Relaxed crystal structures

Rb2MnPdCl6 (P4/mmm), relaxed in r2SCAN+U+rVV10:
{"group": "P4/mmm", "cell": {"a": 4.977, "c": 9.946}, "sites": [["Rb", "2h", 0.5, 0.5, 0.2564], ["Mn", "1a", 0, 0, 0], ["Pd", "1b", 0, 0, 0.5], ["Cl", "2f", 0, 0.5, 0], ["Cl", "2e", 0, 0.5, 0.5], ["Cl", "2g", 0, 0, 0.2517]]}

Rb2NiMnCl6 (P4/mmm), relaxed in r2SCANh:
{"group": "P4/mmm", "cell": {"a": 6.979, "c": 4.952}, "sites": [["Rb", "2e", 0, 0.5, 0.5], ["Mn", "1a", 0, 0, 0], ["Ni", "1c", 0.5, 0.5, 0], ["Cl", "1b", 0, 0, 0.5], ["Cl", "1d", 0.5, 0.5, 0.5], ["Cl", "4j", 0.2558, 0.2558, 0]]}

Rb2NiMnCl6 (P4/mmm), relaxed in r2SCAN+U+rVV10:
{"group": "P4/mmm", "cell": {"a": 4.935, "c": 9.834}, "sites": [["Rb", "2h", 0.5, 0.5, 0.2572], ["Mn", "1a", 0, 0, 0], ["Ni", "1b", 0, 0, 0.5], ["Cl", "2f", 0, 0.5, 0], ["Cl", "2e", 0, 0.5, 0.5], ["Cl", "2g", 0, 0, 0.2588]]}
